Relaxed structures from a DFT study of the gas-phase silylation Ir(acac)(CO)2 + SiH4 → Ir(SiH3)(CO)2 + Hacac; Hacac: acetylacetone (enol), acac: acetylacetonate

They can include metastable forms and fragments. Learned potentials proposed many of the starting structures.

An intermediate (7 C, 11 H, 1 Ir, 4 O and 1 Si atoms, singlet), relaxed in ωB97X-D3(BJ):
24
pbc="F F F"
Ir 0.699 0.563 -1.192
C -2.074 -2.818 -0.378
H -2.539 -3.194 0.542
H -2.855 -2.571 -1.113
H -1.448 -3.608 -0.821
C -1.216 -1.596 -0.141
O -0.725 -1.079 -1.183
C -1.036 -1.135 1.185
H -1.526 -1.704 1.975
C -0.331 0.006 1.577
C -0.294 0.392 3.036
H 0.753 0.389 3.376
H -0.67 1.42 3.146
H -0.885 -0.286 3.665
O 0.313 0.815 0.822
C 1.275 0.313 -2.937
O 1.66 0.14 -3.997
C -0.647 1.992 -1.584
O -1.339 2.865 -1.792
Si 2.449 2.117 -0.913
H 3.059 1.95 0.433
H 1.859 -0.472 -0.768
H 3.535 1.971 -1.924
H 1.983 3.532 -1.013
